Relaxed structures: P-6m2 WN(10-10) on P63/mmc CuAlO2(10-10)

4 cells of WN(10-10) on 1 of CuAlO2(10-10), with [0001] along [1-210]; the film is strained by −0.7% and −1.9% in the plane and +1.4% along its normal. The learned potential PET-MAD placed the film on the substrate, for up to three pairs of terminations. DFT then relaxed up to 6 Å on each side of the interface, with the rest of the substrate held and the rest of the film rigid, and the same atoms of each slab alone.

The interface (16 Al, 16 Cu, 20 N, 32 O and 20 W atoms), relaxed in r2SCAN+rVV10:
104
Lattice="2.8335 0 0 0 11.297 0 0 0 44.8" pbc="T T F"
Cu 0 2.819 7.038
O 0 0.961 7.067
O 2.831 4.678 7.069
Al 1.416 0.203 7.886
Al 1.415 5.437 7.885
O 2.831 6.596 8.595
O 2.833 10.343 8.598
Cu 2.831 8.469 8.696
O 1.417 0.965 9.573
Cu 1.416 2.822 9.571
O 1.416 4.679 9.574
Al 2.833 5.67 10.332
Al 2.833 11.273 10.332
O 1.416 6.624 11.145
Cu 1.418 8.472 11.137
O 1.417 10.319 11.146
O 0 0.956 11.977
Cu 0.001 2.824 11.974
O 2.833 4.691 11.977
Al 1.417 0 12.794
Al 1.417 5.649 12.794
O 0 6.611 13.612
Cu 0 8.473 13.612
O 0 10.334 13.612
O 1.417 0.963 14.43
Cu 1.417 2.824 14.43
O 1.417 4.686 14.43
Al 0 0 15.248
Al 0 5.649 15.248
O 1.417 6.611 16.066
Cu 1.417 8.473 16.066
O 1.417 10.334 16.066
O 0 0.963 16.884
Cu 0 2.824 16.884
O 0 4.686 16.884
Al 1.417 0 17.702
Al 1.417 5.649 17.702
O 0 6.611 18.52
Cu 0 8.473 18.52
O 0 10.334 18.52
O 1.417 0.963 19.338
Cu 1.417 2.824 19.338
O 1.417 4.686 19.338
Al 0 0 20.156
Al 0 5.649 20.156
Cu 1.417 8.473 20.924
O 1.417 6.607 20.966
O 1.417 10.338 20.965
O 0 0.982 21.8
Cu 0 2.825 21.81
O 0 4.67 21.801
Al 1.417 0.031 22.629
Al 1.417 5.62 22.631
Cu 0 8.474 23.125
O 0 6.587 23.377
O 0 10.362 23.377
Cu 1.417 2.826 24.308
O 1.417 0.962 24.369
O 1.417 4.69 24.371
Al 0 5.724 25.128
Cu 1.417 8.476 25.068
Al 0 11.226 25.128
O 1.417 6.777 25.698
O 1.417 10.174 25.699
N 0 0.232 27.132
N 0 5.421 27.133
N 0 2.827 27.207
N 0 8.475 27.282
W 1.417 7.034 27.824
W 1.417 9.917 27.824
W 1.417 1.471 27.985
W 1.417 4.183 27.985
N 0.001 7.036 29.513
N 0.001 9.915 29.513
N 0 1.411 29.638
N 0 4.242 29.639
W 1.417 8.475 30.313
W 1.416 2.827 30.441
W 1.416 5.668 30.384
W 1.416 11.283 30.384
N 2.831 0.002 32.045
N 2.831 2.826 32.045
N 2.831 5.651 32.045
N 2.831 8.475 32.045
W 1.417 1.416 32.885
W 1.417 4.24 32.885
W 1.417 7.064 32.885
W 1.417 9.889 32.885
N 0.004 1.415 34.532
N 0.004 4.24 34.532
N 0.004 7.064 34.532
N 0.004 9.888 34.532
W 1.424 0.003 35.389
W 1.424 2.827 35.389
W 1.424 5.651 35.389
W 1.424 8.476 35.389
N 0.004 0.003 37.052
N 0.004 2.827 37.052
N 0.004 5.651 37.052
N 0.004 8.475 37.052
W 1.418 1.414 37.787
W 1.418 4.238 37.787
W 1.418 7.062 37.787
W 1.418 9.887 37.787

The strained slab of P-6m2 WN(10-10) alone (20 N and 20 W atoms), relaxed in r2SCAN+rVV10:
40
Lattice="2.8335 0 0 0 11.297 0 0 0 24" pbc="T T F"
N 2.832 0.012 6.686
N 2.832 2.837 6.686
N 2.832 5.661 6.686
N 2.832 8.485 6.686
W 1.415 1.424 7.408
W 1.415 4.249 7.408
W 1.415 7.073 7.408
W 1.415 9.897 7.408
N 2.832 1.424 9.088
N 2.832 4.248 9.088
N 2.832 7.073 9.088
N 2.832 9.897 9.088
W 1.414 0.012 9.876
W 1.414 2.836 9.876
W 1.414 5.66 9.876
W 1.414 8.485 9.876
N 2.83 0.011 11.538
N 2.83 2.836 11.538
N 2.83 5.66 11.538
N 2.83 8.484 11.538
W 1.416 1.425 12.378
W 1.416 4.249 12.378
W 1.416 7.074 12.378
W 1.416 9.898 12.378
N 0.002 1.425 14.025
N 0.002 4.249 14.025
N 0.002 7.073 14.025
N 0.002 9.898 14.025
W 1.422 0.012 14.882
W 1.422 2.836 14.882
W 1.422 5.661 14.882
W 1.422 8.485 14.882
N 0.002 0.012 16.545
N 0.002 2.836 16.545
N 0.002 5.66 16.545
N 0.002 8.485 16.545
W 1.416 1.423 17.28
W 1.416 4.247 17.28
W 1.416 7.072 17.28
W 1.416 9.896 17.28
